Relaxed structures from a DFT study of interstitial H near the interface of amorphous HfO2 on amorphous In2O3

They can include metastable forms and reference structures, such as a clean host or a free molecule. Learned potentials proposed many of the starting structures, and made any amorphous part.

A periodic cell (HHf40In52O158, charge -1), relaxed in HSE06:
251
Lattice="11 0 0 0 11 0 0 0 26.2338" pbc="T T T"
Hf 7.678 8.164 0.233
O 9.568 7.198 0.287
O 10.95 4.54 0.405
Hf 5.603 5.536 0.374
O 0.919 0.923 0.519
In 1.798 5.57 0.47
O 3.845 6.394 0.472
In 9.745 0.258 0.642
O 7.688 0.937 0.749
O 2.673 3.608 0.998
O 2.087 9.612 1.092
In 5.703 0.219 1.403
In 0.685 2.885 1.425
In 3.56 8.161 1.451
O 3.726 1.183 1.584
O 6.61 7.049 1.581
O 8.684 9.403 1.649
In 10.846 8.367 1.79
H 4.519 9.531 1.837
O 9.837 1.98 1.953
In 7.851 2.856 2.02
O 5.512 4.609 2.136
O 1.683 7.171 2.067
In 2.035 0.172 2.435
O 6.036 1.978 2.576
In 4.175 3.012 2.691
O 0.929 4.739 2.918
O 0.156 10.169 3.105
O 8.153 4.671 3.155
O 1.291 1.933 3.295
In 7.655 9.288 3.389
O 5.803 10.255 3.418
In 6.264 6.091 3.463
O 4.295 7.309 3.511
In 10.077 5.363 3.554
O 10.132 7.461 3.663
In 2.347 6.331 3.855
In 10.199 1.423 3.981
O 8.171 1.999 4.061
O 3.421 4.422 4.17
O 7.266 7.621 4.427
O 2.722 10.527 4.486
In 6.345 0.979 4.599
O 4.365 2.005 4.667
In 1.491 3.559 4.658
O 10.352 3.414 4.814
In 4.29 9.027 4.791
In 0.812 9.574 5.023
O 8.045 10.498 4.995
In 8.135 3.739 5.264
O 2.242 8.018 5.258
O 6.305 5.111 5.397
O 9.224 5.519 5.644
O 1.276 5.55 5.595
In 8.995 7.54 5.625
O 10.772 0.471 5.722
In 4.743 3.747 5.817
In 3.229 0.867 6.134
O 6.687 2.5 6.208
O 5.141 10.771 6.226
O 1.855 2.525 6.413
O 10.405 8.88 6.465
O 4.652 7.996 6.622
In 9.069 10.547 6.726
In 10.731 4.892 6.97
In 2.592 6.739 6.982
O 4.149 5.262 7.227
In 5.998 6.392 7.169
O 7.61 7.884 7.166
O 4.222 2.392 7.48
In 0.375 1.601 7.564
O 9.784 3.092 7.587
O 1.938 10.921 7.653
In 6.035 1.424 7.854
In 5.746 9.396 7.871
O 1.536 5 8.15
O 7.448 10.813 8.094
O 10.052 6.39 8.284
O 10.187 0.1 8.438
In 2.979 3.648 8.563
O 7.279 5.181 8.611
O 1.673 7.692 8.553
In 0.448 9.326 8.608
O 4.749 0.006 9.029
In 8.287 7.186 9.058
O 5.955 7.711 9.092
O 1.545 2.19 9.399
In 8.759 3.537 9.382
In 2.718 0.389 9.631
O 6.652 2.398 9.603
In 0.655 6.087 9.669
O 9.614 8.857 9.679
In 8.654 10.813 10.006
O 4.077 4.238 10.168
O 10.43 4.45 10.177
In 6.064 4.479 10.175
O 1.439 9.986 10.443
O 9.36 1.822 10.65
O 6.711 10.018 10.843
In 5.63 0.836 10.863
In 0.392 2.899 11.115
O 7.954 7.319 11.152
In 5.703 8.02 11.15
O 7.831 4.255 11.328
O 3.606 7.444 11.267
O 3.66 1.165 11.357
O 0.505 7.155 11.425
O 1.726 4.702 11.596
O 5.764 5.919 11.705
In 9.726 8.268 11.787
In 2.027 8.598 11.863
In 3.69 5.431 11.953
O 9.074 10.28 12.052
In 8.317 2.592 12.446
O 6.787 1.183 12.493
O 0.989 1.594 12.742
In 7.687 5.892 12.709
O 10.259 3.679 12.916
In 0.242 5.508 12.913
In 3.064 2.258 13.049
O 4.475 3.717 13.114
O 5.843 8.692 13.171
In 7.223 10.253 13.206
O 0.222 9.054 13.274
In 10.513 10.996 13.331
O 9.526 6.794 13.364
O 3.128 9.108 13.543
O 9.296 1.559 14.02
O 7.219 3.461 14.181
O 4.001 6.104 14.153
O 1.634 3.918 14.255
O 3.664 1.03 14.605
Hf 0.147 2.661 14.61
O 6.761 6.001 14.554
O 0.801 6.438 14.707
Hf 4.526 8.114 14.701
O 8.757 9.292 14.658
Hf 5.431 4.326 14.795
In 2.267 10.449 14.833
O 6.917 0.353 15.139
O 0.529 0.554 15.132
Hf 10.462 8.031 15.104
Hf 2.452 5.514 15.505
Hf 7.959 2.204 15.618
O 9.697 3.622 15.669
O 1.214 8.845 15.706
O 6.179 8.411 15.815
O 3.63 3.883 15.934
O 3.88 9.77 16.069
Hf 4.944 0.638 16.191
O 9.246 6.528 16.248
O 5.92 2.605 16.262
O 3.345 7.209 16.309
Hf 7.17 6.838 16.424
Hf 8.103 10.071 16.468
O 9.164 0.824 16.588
O 0.916 2.456 16.608
O 5.73 5.363 16.684
O 10.05 9.34 16.876
Hf 9.401 4.744 17.285
Hf 0.111 0.786 17.404
O 1.763 5.072 17.354
Hf 2.28 8.538 17.377
O 8.046 3.237 17.474
O 6.269 10.726 17.462
O 3.677 1.18 17.621
Hf 2.594 3.143 17.641
O 7.833 8.376 17.738
O 1.533 10.431 17.865
Hf 6.252 3.996 17.993
O 0.675 7.496 18.115
O 7.657 5.623 18.23
O 4.417 3.448 18.56
O 10.627 4.461 18.77
Hf 9.922 8.618 18.797
O 8.502 10.373 18.801
O 1.516 1.688 18.948
O 10.1 1.564 19.038
Hf 6.582 9.682 19.106
O 3.184 9.065 19.183
Hf 2.938 0.166 19.375
Hf 1.222 5.836 19.351
O 5.845 7.857 19.372
O 2.148 3.909 19.621
O 3.143 6.316 19.56
O 9.055 7.2 19.888
O 4.981 10.724 19.914
Hf 0.255 2.936 20.128
O 6.149 4.462 20.071
Hf 7.147 6.402 20.214
O 10.521 9.896 20.221
Hf 8.953 0.594 20.42
Hf 4.112 3.666 20.53
Hf 4.031 7.698 20.515
O 7.224 1.802 20.606
O 0.508 7.412 20.624
O 3.674 1.706 20.784
O 7.214 10.249 21.023
O 0.295 4.902 21.164
O 1.936 10.751 21.205
O 9.606 2.464 21.344
O 8.443 5.12 21.259
O 5.471 6.643 21.468
Hf 5.651 0.764 21.552
Hf 0.849 9.084 21.71
Hf 7.441 3.501 21.835
Hf 9.909 6.521 21.825
O 1.111 2.475 21.974
O 3.204 4.711 21.973
O 7.801 7.555 21.987
O 2.786 8.088 22.049
O 5.385 2.849 22.142
O 9.338 0.101 22.358
O 10.016 8.5 22.596
O 4.261 10.964 22.735
Hf 2.503 1.087 22.798
Hf 8.038 9.544 22.859
Hf 1.332 4.442 22.993
O 6.438 4.818 23.159
O 0.693 6.456 23.161
Hf 10.213 1.775 23.284
Hf 6.435 6.851 23.367
O 6.791 0.335 23.494
O 8.21 2.802 23.524
O 6.073 8.874 23.459
Hf 4.439 4.42 23.631
O 0.818 0.598 23.798
O 3.011 2.833 23.807
O 1.133 9.013 23.809
O 9.275 6.216 23.884
O 4.512 6.469 23.915
O 10.784 3.627 23.994
Hf 2.594 7.337 24.031
O 2.491 5.222 24.503
Hf 5.028 10.274 24.563
Hf 10.438 7.846 24.682
O 8.516 8.854 24.691
O 3.128 0.455 24.862
O 9.318 1.096 24.995
O 3.466 8.943 25.024
Hf 7.398 1.758 25.098
In 9.399 4.687 25.283
O 6.856 6.59 25.361
O 4.989 3.922 25.514
Hf 1.619 10.232 25.45
O 5.457 1.145 25.586
O 1.229 7.294 25.621
In 3.583 2.245 25.874
O 10.723 9.545 26.088
O 7.837 3.608 26.184
O 6.178 9.61 26.211

A periodic cell (Hf80In104O316), relaxed in HSE06:
500
Lattice="11 11 0 -11 11 0 0 0 26.2338" pbc="T T T"
O -0.126 9.494 0.027
O -0.126 20.494 0.027
Hf -3.283 8.116 0.245
Hf 7.717 8.116 0.245
O -1.481 7.165 0.301
O -5.213 9.459 0.296
O 5.787 9.459 0.296
O -1.481 18.165 0.301
O -0.004 4.538 0.401
Hf -5.442 5.513 0.353
O -0.004 15.538 0.401
Hf -5.442 16.513 0.353
O 3.861 6.46 0.532
O 3.861 17.46 0.532
In 1.786 5.676 0.586
In -1.167 11.231 0.642
In 9.833 11.231 0.642
O -9.956 11.852 0.576
O 1.044 11.852 0.576
In 1.786 16.677 0.586
O -3.263 11.843 0.744
O 7.737 11.843 0.744
O 2.713 3.671 0.997
O 2.714 14.671 0.997
O -8.261 9.708 1.105
O 2.739 9.708 1.105
In 0.76 2.899 1.426
In -6.77 8.312 1.384
In 4.23 8.312 1.384
In -5.271 11.349 1.404
In 5.729 11.349 1.404
In 0.76 13.899 1.426
O -4.499 7.131 1.63
O 6.501 7.131 1.63
O -7.216 12.286 1.613
O 3.784 12.286 1.613
O -2.359 9.324 1.703
O 8.641 9.324 1.703
O -1.1 1.96 1.922
In -0.279 8.32 1.911
O -1.1 12.96 1.922
In -0.279 19.32 1.911
In -3.056 13.859 2.042
In 7.944 13.859 2.042
O 1.496 7.222 2.073
O -5.425 15.618 2.125
O 5.575 15.618 2.125
O 1.496 18.222 2.073
In -8.895 11.163 2.456
In 2.105 11.163 2.456
O -4.88 13.027 2.632
O 6.12 13.027 2.632
In -6.796 14.081 2.703
In 4.204 14.081 2.703
O 1.004 4.742 2.9
O 1.004 15.742 2.9
O -2.698 4.732 2.956
O -2.698 15.732 2.956
O 0.218 10.153 3.071
O 0.218 21.153 3.071
O 1.352 1.955 3.298
O -5.358 10.228 3.261
O 5.642 10.228 3.261
O 1.352 12.955 3.298
In -4.408 5.909 3.435
O -6.813 7.604 3.367
O 4.187 7.604 3.367
In -3.529 9.227 3.368
In 7.471 9.227 3.368
In -4.408 16.909 3.435
In -0.838 5.325 3.622
In -0.838 16.326 3.622
In 2.353 6.464 3.789
O -0.93 7.431 3.757
In 2.353 17.464 3.789
O -0.93 18.431 3.757
In -0.72 1.471 3.952
In -0.72 12.471 3.952
O -2.753 13.051 4.122
O 8.247 13.051 4.122
O 3.491 4.526 4.168
O 3.491 15.526 4.168
O -3.793 7.571 4.461
O 7.207 7.571 4.461
O -8.34 10.585 4.519
O 2.66 10.585 4.519
In -4.66 11.985 4.578
In 6.34 11.985 4.578
In 1.585 3.616 4.657
O -6.638 13.035 4.656
O 4.362 13.035 4.656
In 1.585 14.616 4.657
O -0.554 3.436 4.802
O -0.555 14.436 4.802
In -6.797 9.081 4.859
In 4.203 9.081 4.859
In 0.782 9.594 5.035
O -3.11 10.473 4.956
O 7.89 10.473 4.956
In 0.782 20.594 5.035
O 2.225 8.056 5.292
O 2.225 19.056 5.292
O -4.577 5.017 5.409
O -4.577 16.017 5.409
In -2.696 3.578 5.576
O 1.288 5.593 5.568
In -2.027 7.51 5.64
In -2.696 14.578 5.576
O 1.288 16.593 5.568
In -2.027 18.51 5.64
O -0.302 0.471 5.696
O -1.773 5.482 5.667
O -0.302 11.471 5.696
O -1.773 16.483 5.667
In -6.204 14.748 5.813
In 4.796 14.748 5.813
In -7.798 11.895 6.137
In 3.202 11.895 6.137
O -5.929 10.71 6.173
O 5.071 10.71 6.173
O -4.314 13.396 6.244
O 6.686 13.396 6.244
O 1.819 2.546 6.423
O 1.819 13.546 6.423
O -0.647 8.902 6.457
O -0.647 19.902 6.457
O -6.373 7.945 6.629
O 4.628 7.945 6.629
In -2.011 10.546 6.674
In 8.989 10.546 6.674
In -0.23 4.942 6.997
In 2.616 6.742 6.987
In -0.23 15.942 6.997
In 2.616 17.742 6.987
In -4.983 6.361 7.142
In 6.017 6.361 7.142
O 4.178 5.236 7.214
O -3.404 7.86 7.169
O 7.596 7.86 7.169
O 4.178 16.236 7.214
O -1.358 3.122 7.45
O -1.358 14.122 7.45
In 0.334 1.584 7.535
In 0.334 12.584 7.535
O -6.794 13.374 7.462
O 4.206 13.374 7.462
O -9.114 10.919 7.625
O 1.886 10.919 7.625
In -5.293 9.356 7.878
In 5.707 9.356 7.878
In -5.01 12.383 7.89
In 5.99 12.383 7.89
O 1.563 5.019 8.137
O -3.605 10.771 8.069
O 7.395 10.771 8.069
O 1.563 16.019 8.137
O -0.932 6.429 8.299
O -0.932 17.429 8.299
O -0.878 11.108 8.394
O 10.122 11.108 8.394
O 1.663 7.694 8.549
O 1.664 18.694 8.549
In 2.965 3.623 8.553
O -3.726 5.15 8.604
In 0.391 9.301 8.588
In 2.965 14.623 8.553
O -3.726 16.15 8.604
In 0.391 20.301 8.588
O -6.297 10.971 9.011
O 4.703 10.971 9.011
In -2.726 7.174 9.069
O -5.05 7.677 9.096
O 5.949 7.677 9.096
In -2.726 18.174 9.069
O 1.509 2.175 9.367
In -2.29 3.508 9.36
O 1.509 13.175 9.367
In -2.29 14.508 9.36
In -8.331 11.364 9.61
In 2.669 11.364 9.61
O -4.388 13.378 9.616
O 6.612 13.378 9.616
In 0.681 6.072 9.696
O -1.422 8.864 9.68
In 0.681 17.072 9.696
O -1.422 19.864 9.68
O -0.55 4.37 10.015
In -2.38 10.799 9.996
In 8.62 10.799 9.996
O -0.55 15.37 10.015
O 4.052 4.222 10.164
O 4.052 15.222 10.164
In -4.959 15.476 10.176
In 6.041 15.476 10.176
O -9.61 9.973 10.429
O 1.39 9.973 10.429
O -1.681 1.807 10.626
O -1.681 12.808 10.626
O -4.315 10.006 10.82
O 6.685 10.006 10.82
In -5.405 11.804 10.873
In 5.595 11.804 10.873
In 0.364 2.896 11.1
In 0.364 13.896 11.1
O -3.063 7.304 11.159
In -5.315 8.003 11.153
In 5.685 8.003 11.153
O -3.063 18.304 11.159
O -3.174 4.252 11.312
O -7.418 7.435 11.264
O 3.582 7.435 11.264
O -7.376 12.138 11.334
O 3.624 12.138 11.334
O -3.174 15.252 11.312
O 0.47 7.158 11.431
O 0.47 18.158 11.431
O 1.677 4.74 11.544
O 1.677 15.74 11.544
O -5.257 5.902 11.712
O 5.743 5.902 11.712
In -1.3 8.268 11.796
In -1.3 19.268 11.796
In 2.003 8.596 11.857
In 2.003 19.596 11.857
In 3.662 5.422 11.95
In 3.662 16.422 11.95
O -1.955 10.278 12.057
O 9.045 10.278 12.057
In -2.716 13.579 12.433
In 8.284 13.579 12.433
O -4.245 12.167 12.497
O 6.755 12.167 12.497
O 0.977 1.603 12.731
In -3.326 5.875 12.716
O 0.977 12.603 12.731
In -3.326 16.875 12.716
O -0.76 3.683 12.874
In 0.23 5.511 12.939
O -0.76 14.683 12.874
In 0.231 16.511 12.939
In -7.941 13.221 13.037
In 3.059 13.221 13.037
O -6.565 14.709 13.11
O 4.435 14.709 13.11
O -5.174 8.689 13.169
O 5.826 8.689 13.169
In -3.793 10.245 13.223
In 7.207 10.245 13.223
O 0.203 9.055 13.28
In -0.505 10.996 13.327
In 10.495 10.996 13.327
O 0.203 20.055 13.28
O -1.493 6.79 13.376
O -1.493 17.79 13.376
O -7.891 9.097 13.54
O 3.108 9.097 13.54
O -1.718 12.567 14.009
O 9.282 12.567 14.009
O 1.593 3.951 14.24
O 3.984 6.095 14.156
O -3.806 14.457 14.167
O 7.194 14.457 14.167
O 1.593 14.951 14.24
O 3.984 17.095 14.156
Hf 0.13 2.665 14.6
O -4.257 5.995 14.558
O -7.345 12.017 14.605
O 3.655 12.017 14.605
Hf 0.13 13.665 14.6
O -4.257 16.995 14.558
O 0.786 6.453 14.723
Hf -6.49 8.107 14.701
Hf 4.51 8.107 14.701
O -2.259 9.292 14.672
O 8.741 9.292 14.672
O 0.786 17.453 14.723
In -8.749 10.44 14.831
In 2.251 10.44 14.831
Hf -5.594 15.323 14.793
Hf 5.407 15.323 14.793
O 0.518 0.557 15.122
Hf -0.555 8.035 15.114
O -4.095 11.351 15.149
O 6.905 11.351 15.149
O 0.518 11.557 15.122
Hf -0.555 19.035 15.114
Hf 2.433 5.515 15.513
Hf 2.434 16.515 15.513
Hf -3.056 13.207 15.612
Hf 7.944 13.207 15.612
O -1.317 3.631 15.655
O 1.195 8.85 15.719
O -1.317 14.631 15.655
O 1.195 19.85 15.719
O -4.837 8.404 15.817
O 6.163 8.404 15.817
O 3.605 3.876 15.93
O 3.605 14.876 15.93
O -7.136 9.764 16.07
O 3.865 9.764 16.07
Hf -6.065 11.626 16.196
Hf 4.935 11.626 16.196
O -1.767 6.529 16.258
O 3.329 7.206 16.312
O -5.093 13.604 16.261
O 5.907 13.604 16.261
O -1.767 17.529 16.258
O 3.329 18.206 16.312
Hf -3.845 6.835 16.427
Hf -3.845 17.835 16.427
Hf -2.908 10.073 16.48
Hf 8.092 10.073 16.48
O 0.903 2.454 16.601
O -1.849 11.828 16.588
O 9.151 11.828 16.588
O 0.903 13.454 16.601
O -5.284 5.357 16.685
O -5.284 16.357 16.685
O -0.961 9.35 16.897
O -0.961 20.35 16.897
Hf -1.606 4.741 17.285
Hf -1.606 15.741 17.285
Hf 0.099 0.78 17.399
O 1.749 5.068 17.365
Hf 2.266 8.535 17.382
Hf 0.099 11.78 17.399
O 1.749 16.068 17.365
Hf 2.266 19.535 17.382
O -2.963 3.238 17.467
O -4.743 10.713 17.473
O 6.257 10.713 17.473
O -2.963 14.238 17.467
Hf 2.58 3.138 17.641
O -7.331 12.172 17.627
O 3.669 12.172 17.627
Hf 2.58 14.138 17.641
O -3.179 8.372 17.748
O 7.822 8.372 17.748
O -9.48 10.425 17.879
O 1.52 10.425 17.879
Hf -4.758 14.992 17.992
Hf 6.242 14.992 17.992
O 0.663 7.494 18.135
O 0.663 18.494 18.135
O -3.353 5.618 18.239
O -3.353 16.618 18.239
O -6.593 14.444 18.559
O 4.406 14.444 18.559
O -0.385 4.451 18.78
Hf -1.087 8.613 18.813
O -2.511 10.367 18.822
O 8.489 10.367 18.822
O -0.385 15.451 18.78
Hf -1.087 19.613 18.813
O 1.51 1.684 18.947
O 1.51 12.684 18.947
O -0.903 1.544 19.045
O -0.903 12.544 19.045
Hf -4.422 9.668 19.117
Hf 6.578 9.669 19.117
O -7.818 9.055 19.187
O 3.182 9.055 19.187
Hf 1.209 5.828 19.363
O -5.159 7.839 19.388
O 5.841 7.839 19.388
Hf -8.07 11.158 19.373
Hf 2.93 11.158 19.373
Hf 1.209 16.828 19.363
O 2.14 3.9 19.631
O 3.136 6.298 19.57
O 2.14 14.9 19.631
O 3.136 17.298 19.57
O -1.961 7.196 19.911
O -6.023 10.714 19.918
O 4.977 10.714 19.918
O -1.961 18.196 19.911
Hf 0.25 2.925 20.13
Hf 0.25 13.925 20.13
O -4.858 15.455 20.081
O 6.142 15.455 20.081
Hf -3.858 6.39 20.224
Hf -3.858 17.39 20.224
O -0.497 9.884 20.252
O -0.497 20.884 20.252
Hf -2.041 11.575 20.436
Hf 8.959 11.575 20.436
Hf -6.977 7.685 20.512
Hf 4.023 7.685 20.512
Hf -6.896 14.651 20.528
Hf 4.104 14.651 20.528
O 0.489 7.409 20.648
O -3.777 12.779 20.619
O 7.223 12.779 20.619
O 0.489 18.409 20.648
O -7.324 12.688 20.791
O 3.676 12.688 20.791
O -3.8 10.221 21.061
O 7.2 10.221 21.061
O 0.289 4.894 21.177
O -9.066 10.736 21.215
O 1.934 10.736 21.215
O 0.289 15.894 21.177
O -1.389 2.447 21.347
O -2.568 5.118 21.294
O -1.389 13.447 21.347
O -2.568 16.118 21.294
O -5.528 6.651 21.506
O 5.472 6.651 21.506
Hf -5.356 11.754 21.543
Hf 5.644 11.754 21.543
Hf 0.845 9.081 21.737
Hf 0.844 20.081 21.737
Hf -1.096 6.515 21.846
Hf -3.556 14.479 21.844
Hf 7.444 14.479 21.844
Hf -1.096 17.515 21.846
O 1.11 2.455 21.99
O 3.208 4.697 21.979
O -3.199 7.56 22.025
O 2.776 8.065 22.046
O 1.11 13.455 21.99
O 3.208 15.697 21.979
O -3.199 18.56 22.025
O 2.776 19.065 22.046
O -5.617 13.835 22.146
O 5.383 13.835 22.146
O -1.663 11.089 22.383
O 9.337 11.089 22.383
O -0.99 8.495 22.651
O -6.73 10.924 22.744
O 4.27 10.924 22.744
O -0.99 19.495 22.651
Hf -8.505 12.06 22.813
Hf 2.495 12.06 22.813
Hf -2.953 9.534 22.895
Hf 8.047 9.534 22.895
Hf 1.33 4.431 23.006
Hf 1.33 15.431 23.006
O -4.549 4.779 23.195
O 0.679 6.445 23.178
O -4.549 15.779 23.195
O 0.679 17.445 23.178
Hf -0.754 1.755 23.284
Hf -0.754 12.755 23.284
Hf -4.55 6.802 23.385
Hf 6.45 6.802 23.385
O -4.209 11.298 23.527
O 6.791 11.298 23.527
O -2.778 13.748 23.513
O 8.222 13.748 23.513
O -4.852 8.831 23.638
O 6.148 8.831 23.638
Hf -6.566 15.39 23.631
Hf 4.434 15.39 23.631
O 1.137 9.014 23.837
O -10.159 11.576 23.824
O 0.841 11.576 23.824
O -7.985 13.808 23.822
O 3.015 13.808 23.822
O 1.137 20.014 23.837
O -1.731 6.237 23.928
O -1.731 17.237 23.928
O -0.225 3.62 23.994
O 4.54 6.433 23.968
Hf 2.599 7.297 24.014
O -0.225 14.62 23.994
O 4.54 17.433 23.968
Hf 2.599 18.297 24.014
O 2.503 5.209 24.493
O 2.503 16.209 24.493
Hf -5.978 10.294 24.553
Hf 5.022 10.294 24.553
Hf -0.537 7.849 24.704
Hf -0.537 18.849 24.704
O -2.433 8.975 24.808
O 8.567 8.975 24.808
O -7.505 8.921 24.922
O 3.494 8.921 24.922
O -7.845 11.443 24.879
O 3.155 11.443 24.879
O -1.62 12.091 25.023
O 9.38 12.091 25.023
Hf -3.545 12.735 25.107
Hf 7.455 12.735 25.107
In -1.571 4.679 25.31
In -1.571 15.679 25.31
O -4.125 6.555 25.413
O -4.125 17.555 25.413
Hf -9.24 10.127 25.537
Hf 1.76 10.127 25.537
O -6.012 14.894 25.526
O 4.988 14.894 25.526
O 1.251 7.311 25.604
O -5.499 12.116 25.598
O 5.501 12.116 25.598
O 1.251 18.311 25.604
In -7.432 13.248 25.889
In 3.568 13.248 25.889
O -3.114 3.545 26.182
O -3.114 14.545 26.182
